Relaxed structures from a DFT study of these cases:
- a Si dangling bond (backed by two Si and one O) with added OH near the interface of HfO2 on Si(001)
- a Si dangling bond (backed by two Si and one O) near the interface of HfO2 on Si(001)

They can include metastable forms and reference structures, such as a clean host or a free molecule. Learned potentials proposed many of the starting structures, and made any amorphous part.

A periodic cell (H4Hf39O91Si104), relaxed in r2SCAN:
238
Lattice="10.8885 0 0 0 10.8885 0 -0.3885 -0.5417 31.6355" pbc="T T T"
O 1.332 9.35 0.155
O 1.198 4.151 0.269
Si 7.644 8.382 0.379
Si 0.164 10.482 0.395
Si 5.364 10.709 0.422
Si 2.412 3.076 0.537
Si 10.875 5.192 0.646
Si 7.448 3.182 0.726
Si 5.831 4.977 0.718
Si 2.396 8.22 0.681
Si 1.239 1.317 1.669
Si 9.329 9.48 1.687
Si 6.538 1.339 1.833
Si 9.307 4.029 1.915
Si 3.977 4.11 1.922
Si 6.699 6.797 1.891
Si 3.931 9.503 1.872
Si 1.144 6.75 1.964
Si 8.016 -0.016 3.102
Si 10.729 2.606 3.136
Si 2.554 0.019 3.167
Si 5.285 8.128 3.222
Si 10.631 8.155 3.194
Si 5.221 2.661 3.274
Si 2.59 5.446 3.267
Si 8.055 5.474 3.287
Si 9.357 1.308 4.532
Si 1.192 4.019 4.523
Si 1.158 9.528 4.511
Si 6.668 9.521 4.52
Si 3.876 1.32 4.619
Si 6.63 4.067 4.564
Si 3.914 6.81 4.617
Si 9.384 6.809 4.647
Si 5.292 -0.036 5.911
Si 10.7 -0.032 5.916
Si 2.526 2.699 5.945
Si 8.005 2.694 5.896
Si 5.271 5.42 5.944
Si 10.759 5.404 5.921
Si 2.519 8.175 5.912
Si 7.989 8.173 5.937
Si 1.162 1.337 7.282
Si 6.641 1.338 7.279
Si 3.901 4.061 7.305
Si 9.366 4.057 7.258
Si 1.203 6.781 7.298
Si 6.633 6.801 7.282
Si 3.909 9.508 7.265
Si 9.352 9.51 7.308
Si 2.55 -0.017 8.613
Si 5.276 2.694 8.65
Si 10.708 2.708 8.637
Si 8.013 5.435 8.605
Si 5.253 8.142 8.633
Si 7.989 -0.017 8.665
Si 2.557 5.427 8.677
Si 10.711 8.136 8.655
Si 3.884 1.331 9.999
Si 9.36 1.359 10.007
Si 1.172 4.055 10.02
Si 6.657 4.091 9.968
Si 3.932 6.786 10.03
Si 9.352 6.765 10.014
Si 1.211 9.509 9.984
Si 6.597 9.502 10.006
Si -0.134 0.001 11.333
Si 8.016 2.759 11.338
Si 7.942 8.105 11.345
Si 5.224 -0.029 11.371
Si 2.532 2.686 11.377
Si 5.303 5.409 11.369
Si 10.719 5.419 11.397
Si 2.56 8.159 11.362
Si 6.58 1.434 12.617
Si 9.349 9.504 12.582
Si 3.92 4.045 12.704
Si 1.236 6.779 12.723
Si 1.189 1.338 12.785
Si 9.364 4.069 12.787
Si 6.622 6.75 12.789
Si 3.88 9.495 12.784
Si 7.988 0.059 13.809
Si 10.681 8.156 13.957
Si 5.247 2.702 14.102
Si 2.642 5.421 14.093
Si 5.219 8.095 14.138
Si 2.535 -0.02 14.183
Si -0.129 2.735 14.167
Si 7.995 5.396 14.182
Si 6.686 9.603 15.151
Si 9.235 1.338 15.309
Si 9.469 6.769 15.418
Si 1.11 9.436 15.424
Si 1.311 4.098 15.519
Si 6.555 4.065 15.541
Si 3.956 1.31 15.553
Si 3.916 6.738 15.636
Si 8.117 8.352 16.433
Si 10.321 -0.272 16.564
Si 5.556 0.002 16.74
Si 7.636 2.366 16.723
Si 0.348 5.875 16.725
Si 1.981 7.639 16.652
Si 2.912 2.962 16.893
Si 5.136 5.213 17.098
O 9.179 9.495 17.207
O 6.631 1.157 17.28
O 6.984 7.658 17.328
O 4.036 4.016 17.566
O 10.59 0.429 18.033
O 8.275 3.124 18.032
O 5.02 9.918 17.969
H 2.171 8.07 18.055
O 0.038 5.437 18.248
O 2.36 2.312 18.29
O 5.734 5.758 18.524
H 8.331 2.527 18.801
Hf 5.98 7.989 19.033
Hf 9.239 10.226 19.32
O 7.72 8.99 19.409
Hf 1.012 1.385 19.471
O 1.683 10.286 19.546
O 3.916 7.885 19.571
Hf 3.689 9.995 19.706
O 10.585 2.81 19.822
O 8.113 0.944 19.863
O 8.593 6.127 19.851
O 4.35 1.051 19.958
Hf 10.124 4.826 19.954
O 5.996 2.989 20.065
Hf 3.962 3.158 20.218
O 10.124 8.731 20.302
Hf 6.856 4.929 20.437
O 2.498 4.548 20.491
O 5.496 9.709 20.631
O 8.533 3.764 20.744
O 6.533 7.11 20.731
O 10.497 0.358 20.801
Hf 6.271 0.87 20.794
O 4.835 5.05 21.043
O 2.101 1.959 21.08
Hf 3.352 6.606 21.129
Hf 8.394 7.832 21.16
Hf 9.244 1.993 21.449
O 0.349 5.262 21.535
Hf 0.873 9.57 21.486
O 1.535 7.633 21.575
O 2.963 10.059 21.639
O 7.639 9.932 21.875
O 7.328 1.914 22.209
O 4.059 2.881 22.25
Hf 1.682 3.809 22.291
O 4.439 7.656 22.325
O 9.153 6.355 22.421
O 6.91 4.951 22.494
O -0.194 2.827 22.594
O 5.254 0.463 22.654
Hf 3.213 0.862 22.745
Hf 5.706 9.109 22.759
O 3.052 5.436 22.932
O 10.204 8.738 22.852
Hf 0.176 6.758 22.993
Hf 5.033 4.535 23.221
O 7.43 7.973 23.223
O 1.098 -0.25 23.274
O 9.267 0.768 23.407
O 2.069 2.257 23.696
Hf 8.637 9.761 23.71
Hf 7.854 6.012 24.016
Hf 0.247 1.477 24.115
Hf 6.785 1.49 24.115
O 0.883 5.043 24.06
O 1.655 7.734 24.34
O 5.994 3.254 24.412
O 6.695 10.354 24.438
O 3.324 -0.256 24.496
O 5.747 5.997 24.516
O 9.957 6.659 24.838
O 4.984 8.591 24.756
Hf 2.635 6.001 24.951
O 3.679 4.249 25.095
O 8.563 4.426 25.216
Hf 1.68 9.576 25.269
O 5.14 1.338 25.6
O 0.282 2.868 25.558
O 8.892 9.627 25.7
O 0.761 0.403 25.816
O 8.014 1.521 25.766
Hf 10.536 4.81 25.772
O 7.672 7.063 25.829
Hf 4.799 10.275 25.904
Hf 5.696 7.258 26.099
Hf 4.401 3.005 26.408
O 1.429 5.672 26.549
O 3.68 6.84 26.489
Hf 9.433 7.78 26.567
O 0.374 8.709 26.735
O 3.073 9.491 26.795
Hf 7.819 3.295 26.854
O 5.959 4.194 26.9
O 6.25 9.202 27.053
Hf 8.033 -0.132 27.311
Hf 0.504 1.833 27.377
O 2.533 2.701 27.353
O 9.794 3.389 27.364
O 9.909 5.999 27.51
O 4.516 0.327 27.945
O 9.841 0.503 27.867
O 7.116 1.702 28.018
Hf 2.358 6.682 28.121
O 6.145 6.736 28.111
O 8.919 8.905 28.212
O 1.454 0.228 28.566
O 7.846 4.329 28.748
O 3.698 5.297 28.677
Hf -0.049 9.726 28.694
O 4.758 2.958 28.775
Hf 3.144 9.939 28.82
Hf 5.878 4.895 28.886
Hf 10.112 4.638 29.023
O 1.659 8.472 29.009
O 0.553 2.988 29.1
O 6.956 -0.442 29.194
Hf 2.53 3.633 29.162
O 1.222 5.381 29.184
O 4.393 8.437 29.238
Hf 6.377 8.483 29.179
Hf 5.658 1.17 29.281
O 7.499 7.357 30.489
O 10.215 10.246 30.515
O 4.433 -0.036 30.64
O 2.794 2.435 30.744
O 5.368 4.877 30.8
H 7.268 2.303 30.881
O 9.783 5.132 30.914
H 2.662 6.999 31.163
O 6.093 9.019 31.575

A periodic cell (H4Hf39O91Si104), relaxed in r2SCAN:
238
Lattice="10.8885 0 0 0 10.8885 0 -0.3885 -0.5417 31.6355" pbc="T T T"
O 1.327 9.35 0.149
O 1.191 4.147 0.262
Si 7.635 8.38 0.372
Si 0.158 10.481 0.39
Si 5.355 10.707 0.418
Si 2.406 3.073 0.528
Si 10.869 5.189 0.641
Si 7.443 3.179 0.721
Si 5.826 4.973 0.712
Si 2.39 8.219 0.676
Si 1.234 1.314 1.665
Si 9.323 9.477 1.68
Si 6.532 1.336 1.827
Si 9.302 4.026 1.911
Si 3.972 4.107 1.915
Si 6.693 6.794 1.884
Si 3.925 9.5 1.869
Si 1.138 6.747 1.958
Si 8.01 -0.019 3.096
Si 10.724 2.603 3.132
Si 2.548 0.017 3.163
Si 5.28 8.124 3.217
Si 10.624 8.152 3.188
Si 5.215 2.658 3.269
Si 2.584 5.443 3.261
Si 8.049 5.471 3.282
Si 9.352 1.304 4.527
Si 1.188 4.017 4.518
Si 1.153 9.524 4.507
Si 6.663 9.517 4.515
Si 3.871 1.317 4.615
Si 6.624 4.064 4.559
Si 3.909 6.806 4.612
Si 9.379 6.805 4.642
Si 5.288 -0.04 5.907
Si 10.695 -0.036 5.911
Si 2.522 2.696 5.941
Si 8.001 2.69 5.892
Si 5.266 5.417 5.94
Si 10.755 5.401 5.917
Si 2.515 8.171 5.907
Si 7.984 8.17 5.933
Si 1.158 1.333 7.277
Si 6.637 1.334 7.276
Si 3.897 4.057 7.302
Si 9.362 4.053 7.254
Si 1.199 6.777 7.294
Si 6.628 6.797 7.278
Si 3.905 9.504 7.261
Si 9.348 9.506 7.304
Si 2.545 -0.02 8.607
Si 5.273 2.69 8.646
Si 10.704 2.704 8.634
Si 8.009 5.43 8.6
Si 5.248 8.138 8.63
Si 7.986 -0.021 8.663
Si 2.553 5.424 8.675
Si 10.707 8.132 8.651
Si 3.88 1.326 9.994
Si 9.358 1.355 10.005
Si 1.169 4.05 10.019
Si 6.653 4.088 9.966
Si 3.928 6.783 10.028
Si 9.348 6.759 10.01
Si 1.208 9.505 9.979
Si 6.594 9.497 10.004
Si -0.134 -0.004 11.331
Si 8.012 2.756 11.335
Si 7.938 8.096 11.342
Si 5.219 -0.033 11.367
Si 2.532 2.682 11.374
Si 5.3 5.406 11.368
Si 10.714 5.415 11.395
Si 2.556 8.156 11.36
Si 6.574 1.431 12.612
Si 9.347 9.495 12.574
Si 3.919 4.041 12.704
Si 1.232 6.776 12.72
Si 1.191 1.333 12.783
Si 9.359 4.065 12.786
Si 6.62 6.744 12.793
Si 3.876 9.491 12.783
Si 7.982 0.048 13.793
Si 10.677 8.15 13.957
Si 5.248 2.7 14.104
Si 2.637 5.418 14.09
Si 5.216 8.094 14.138
Si 2.538 -0.022 14.187
Si -0.13 2.73 14.161
Si 7.989 5.386 14.189
Si 6.682 9.605 15.148
Si 9.233 1.323 15.285
Si 9.464 6.763 15.418
Si 1.109 9.431 15.422
Si 1.304 4.098 15.517
Si 3.962 1.312 15.559
Si 6.556 4.05 15.556
Si 3.914 6.733 15.633
Si 8.109 8.346 16.426
Si 10.312 -0.28 16.553
Si 1.977 7.633 16.65
Si 5.572 0.015 16.747
Si 7.669 2.357 16.722
Si 0.341 5.873 16.73
Si 2.906 2.965 16.888
Si 5.132 5.21 17.098
O 9.173 9.487 17.2
O 6.659 1.159 17.296
O 6.969 7.657 17.318
O 4.027 4.018 17.573
O 8.408 3.176 17.936
O 10.565 0.438 18.018
O 5.024 9.925 17.966
H 2.164 8.068 18.052
O 2.343 2.321 18.283
O 0.038 5.447 18.257
H 9.017 2.687 18.517
O 5.729 5.758 18.523
Hf 5.973 7.992 19.027
Hf 9.224 10.224 19.311
O 7.713 8.979 19.402
Hf 0.996 1.387 19.46
O 1.671 10.297 19.522
O 3.908 7.893 19.563
O 10.506 2.8 19.722
Hf 3.679 10.002 19.692
O 8.58 6.136 19.839
O 8.091 0.907 19.881
O 4.322 1.066 19.939
Hf 10.109 4.849 19.962
O 5.977 3 20.054
Hf 3.94 3.174 20.197
O 10.112 8.735 20.302
Hf 6.843 4.934 20.433
O 2.481 4.562 20.482
O 5.485 9.726 20.621
O 6.52 7.114 20.731
O 10.49 0.367 20.786
Hf 6.245 0.895 20.774
O 8.525 3.784 20.755
O 4.819 5.059 21.036
O 2.069 1.98 21.062
Hf 3.339 6.618 21.122
Hf 8.377 7.843 21.165
Hf 9.207 1.994 21.419
O 0.342 5.266 21.537
Hf 0.856 9.577 21.475
O 1.521 7.641 21.568
O 2.943 10.071 21.62
O 7.63 9.904 21.876
O 7.304 1.924 22.198
O 4.029 2.892 22.234
Hf 1.677 3.816 22.291
O 4.424 7.671 22.317
O 9.141 6.356 22.413
O -0.202 2.818 22.549
O 6.892 4.953 22.491
O 5.235 0.472 22.641
Hf 3.195 0.866 22.736
Hf 5.698 9.117 22.749
O 3.04 5.45 22.926
O 10.194 8.743 22.852
Hf 0.164 6.765 22.99
Hf 5.014 4.541 23.212
O 7.416 7.968 23.234
O 1.083 -0.241 23.259
O 9.24 0.773 23.394
O 2.051 2.26 23.688
Hf 8.625 9.761 23.709
Hf 7.839 6.013 24.012
Hf 0.222 1.484 24.092
Hf 6.771 1.491 24.107
O 0.871 5.047 24.056
O 1.641 7.739 24.335
O 5.961 3.25 24.404
O 6.679 10.357 24.423
O 3.309 -0.251 24.486
O 5.731 5.997 24.512
O 4.971 8.593 24.75
O 9.942 6.661 24.834
Hf 2.623 6.009 24.947
O 3.66 4.255 25.085
O 8.55 4.424 25.21
Hf 1.663 9.583 25.261
O 0.258 2.87 25.54
O 5.132 1.334 25.599
O 8.869 9.625 25.699
O 0.738 0.408 25.796
O 7.997 1.522 25.761
Hf 10.523 4.814 25.766
O 7.659 7.054 25.832
Hf 4.783 10.273 25.897
Hf 5.684 7.26 26.094
Hf 4.393 3.008 26.392
O 1.417 5.676 26.545
O 3.668 6.844 26.486
Hf 9.418 7.78 26.565
O 0.356 8.716 26.725
O 3.055 9.496 26.785
Hf 7.81 3.295 26.852
O 5.951 4.194 26.891
O 6.235 9.202 27.047
Hf 8.018 -0.131 27.31
O 2.521 2.702 27.337
Hf 0.491 1.835 27.361
O 9.786 3.392 27.357
O 9.898 6.001 27.507
O 4.503 0.323 27.942
O 9.828 0.506 27.859
O 7.105 1.704 28.017
Hf 2.349 6.682 28.119
O 6.13 6.736 28.107
O 8.906 8.907 28.21
O 1.442 0.23 28.551
O 7.835 4.328 28.742
O 3.689 5.295 28.671
Hf -0.063 9.729 28.686
O 4.745 2.956 28.763
Hf 3.128 9.94 28.813
Hf 5.867 4.894 28.878
Hf 10.106 4.637 29.018
O 1.644 8.473 28.999
O 0.545 2.986 29.089
Hf 2.522 3.628 29.149
O 6.942 -0.442 29.189
O 1.214 5.378 29.179
O 4.375 8.434 29.229
Hf 6.361 8.482 29.174
Hf 5.644 1.17 29.276
O 7.487 7.356 30.481
O 10.209 10.248 30.51
O 4.422 -0.038 30.636
O 2.786 2.433 30.734
O 5.361 4.871 30.793
H 7.264 2.3 30.876
O 9.775 5.129 30.909
H 2.655 6.998 31.157
O 6.082 9.015 31.568

A periodic cell (H4Hf39O91Si104), relaxed in HSE06:
238
Lattice="10.8885 0 0 0 10.8885 0 -0.3885 -0.5417 31.6355" pbc="T T T"
O 1.332 9.356 0.183
O 1.183 4.141 0.303
Si 7.635 8.393 0.399
Si 0.162 10.485 0.405
Si 5.364 10.718 0.443
Si 2.403 3.077 0.558
Si 5.829 4.976 0.739
Si 10.868 5.191 0.66
Si 2.389 8.227 0.712
Si 7.441 3.186 0.768
Si 1.23 1.319 1.687
Si 9.325 9.487 1.701
Si 6.53 1.341 1.863
Si 9.301 4.037 1.938
Si 3.971 4.111 1.938
Si 6.69 6.803 1.904
Si 3.926 9.512 1.892
Si 1.133 6.75 1.98
Si 8.012 -0.015 3.119
Si 2.544 0.024 3.183
Si 10.722 2.608 3.15
Si 5.277 8.13 3.236
Si 10.619 8.157 3.206
Si 5.209 2.663 3.291
Si 2.582 5.447 3.279
Si 8.044 5.48 3.3
Si 9.349 1.311 4.544
Si 1.185 4.02 4.532
Si 1.149 9.528 4.519
Si 6.661 9.521 4.53
Si 3.865 1.323 4.633
Si 6.62 4.07 4.572
Si 3.905 6.812 4.626
Si 9.374 6.812 4.659
Si 5.283 -0.037 5.916
Si 10.691 -0.033 5.922
Si 7.995 2.695 5.901
Si 5.261 5.421 5.949
Si 10.75 5.404 5.925
Si 2.508 8.175 5.917
Si 7.978 8.175 5.947
Si 2.515 2.701 5.955
Si 1.152 1.336 7.285
Si 6.63 1.338 7.28
Si 3.892 4.061 7.309
Si 9.356 4.057 7.259
Si 1.193 6.78 7.3
Si 6.622 6.8 7.285
Si 3.899 9.507 7.266
Si 9.342 9.511 7.312
Si 2.539 -0.019 8.61
Si 5.265 2.691 8.648
Si 10.695 2.706 8.635
Si 8.002 5.433 8.603
Si 5.24 8.14 8.632
Si 7.977 -0.017 8.664
Si 2.545 5.426 8.676
Si 10.7 8.134 8.653
Si 3.873 1.327 9.993
Si 9.348 1.357 10.003
Si 1.16 4.052 10.015
Si 6.646 4.088 9.962
Si 3.92 6.784 10.025
Si 9.34 6.762 10.009
Si 1.199 9.507 9.977
Si 6.584 9.5 10
Si 10.741 -0.003 11.323
Si 8.003 2.757 11.33
Si 7.928 8.101 11.334
Si 5.211 -0.033 11.363
Si 2.519 2.68 11.365
Si 5.29 5.404 11.358
Si 10.706 5.415 11.388
Si 2.547 8.156 11.353
Si 6.567 1.43 12.604
Si 9.334 9.499 12.568
Si 3.907 4.038 12.687
Si 1.223 6.775 12.709
Si 1.175 1.332 12.771
Si 9.351 4.065 12.776
Si 6.61 6.745 12.775
Si 3.866 9.491 12.772
Si 7.973 0.051 13.793
Si 10.666 8.15 13.938
Si -0.143 2.729 14.15
Si 5.234 2.698 14.083
Si 2.627 5.413 14.07
Si 5.205 8.088 14.119
Si 2.52 -0.025 14.166
Si 7.98 5.393 14.167
Si 6.668 9.595 15.133
Si 9.224 1.329 15.289
Si 9.455 6.768 15.399
Si 1.093 9.427 15.402
Si 3.943 1.307 15.529
Si 1.297 4.094 15.495
Si 6.539 4.062 15.522
Si 3.901 6.725 15.606
Si 8.104 8.352 16.416
Si 10.307 -0.281 16.55
Si 1.966 7.625 16.618
Si 5.535 -0.003 16.718
Si 7.619 2.355 16.692
Si 0.329 5.867 16.702
Si 2.898 2.958 16.866
Si 5.117 5.209 17.076
O 6.615 1.15 17.24
O 9.164 9.493 17.192
O 6.974 7.669 17.318
O 4.018 4.012 17.529
O 10.584 0.411 18.02
O 8.259 3.093 18.008
H 2.174 8.053 18.019
O 5.001 9.928 17.956
O 0.011 5.429 18.221
O 2.337 2.3 18.253
O 5.71 5.759 18.499
H 8.3 2.495 18.773
Hf 5.974 7.983 19.024
Hf 9.232 10.219 19.31
O 7.718 8.976 19.411
Hf 1.008 1.381 19.454
O 1.683 10.29 19.54
O 3.911 7.893 19.567
Hf 3.69 9.999 19.706
O 10.582 2.804 19.819
O 8.105 0.932 19.865
Hf 10.12 4.818 19.94
O 8.591 6.117 19.862
O 4.347 1.055 19.97
O 5.99 2.986 20.085
Hf 3.961 3.16 20.237
O 10.113 8.734 20.302
O 2.5 4.555 20.496
Hf 6.853 4.923 20.451
O 5.494 9.712 20.626
O 8.533 3.757 20.735
O 6.53 7.096 20.715
O 10.495 0.356 20.782
Hf 6.266 0.866 20.804
O 2.101 1.97 21.062
O 4.832 5.048 21.051
Hf 3.349 6.609 21.129
Hf 8.385 7.825 21.155
Hf 9.242 1.987 21.44
O 0.339 5.258 21.527
Hf 0.864 9.569 21.478
O 1.527 7.632 21.572
O 2.951 10.062 21.631
O 7.626 9.922 21.881
O 7.332 1.9 22.221
O 4.045 2.886 22.257
Hf 1.672 3.811 22.288
O 4.437 7.658 22.32
O 9.146 6.358 22.427
O 6.905 4.941 22.503
O -0.198 2.82 22.587
O 5.243 0.461 22.656
Hf 3.199 0.858 22.74
O 10.202 8.737 22.849
Hf 5.701 9.107 22.763
O 3.047 5.444 22.93
Hf 0.168 6.758 22.989
Hf 5.022 4.541 23.226
O 7.425 7.968 23.219
O 1.102 -0.247 23.267
O 9.28 0.753 23.399
O 2.059 2.254 23.683
Hf 8.63 9.756 23.706
Hf 7.852 6.009 24.023
Hf 0.243 1.475 24.109
Hf 6.763 1.486 24.123
O 0.879 5.047 24.058
O 1.643 7.734 24.34
O 5.95 3.241 24.423
O 6.692 10.351 24.429
O 3.324 -0.264 24.493
O 5.755 5.991 24.522
O 9.95 6.648 24.84
O 4.989 8.584 24.762
Hf 2.623 6.006 24.948
O 3.673 4.263 25.088
O 8.56 4.42 25.228
Hf 1.677 9.578 25.264
O 5.136 1.323 25.616
O 0.276 2.862 25.557
O 8.882 9.616 25.698
O 0.763 0.404 25.807
O 7.997 1.516 25.766
Hf 10.533 4.804 25.774
O 7.672 7.058 25.832
Hf 4.794 10.263 25.907
Hf 5.698 7.25 26.108
Hf 4.406 3.011 26.388
O 1.427 5.672 26.548
O 3.676 6.836 26.488
Hf 9.437 7.775 26.564
O 0.366 8.718 26.729
O 3.069 9.492 26.791
Hf 7.827 3.285 26.872
O 5.964 4.175 26.913
O 6.242 9.184 27.056
Hf 8.041 -0.142 27.315
O 2.545 2.696 27.35
Hf 0.513 1.828 27.372
O 9.804 3.391 27.367
O 9.915 5.994 27.512
O 9.849 0.496 27.862
O 4.525 0.302 27.955
O 7.135 1.688 28.032
Hf 2.363 6.665 28.121
O 6.139 6.722 28.122
O 8.93 8.904 28.207
O 1.458 0.218 28.562
O 3.705 5.279 28.676
Hf -0.047 9.723 28.694
O 4.764 2.939 28.787
O 7.848 4.318 28.751
Hf 3.142 9.928 28.813
Hf 5.876 4.876 28.899
Hf 10.125 4.632 29.027
O 1.661 8.459 28.994
O 0.564 2.982 29.091
O 6.961 -0.459 29.187
Hf 2.539 3.617 29.165
O 1.235 5.365 29.184
O 4.389 8.435 29.248
Hf 6.368 8.473 29.183
Hf 5.667 1.152 29.282
O 7.485 7.371 30.511
O 10.23 10.24 30.521
O 4.452 -0.029 30.657
O 2.778 2.442 30.765
O 5.376 4.851 30.814
H 7.266 2.303 30.925
O 9.794 5.119 30.917
H 2.655 7.007 31.196
O 6.09 9.028 31.606
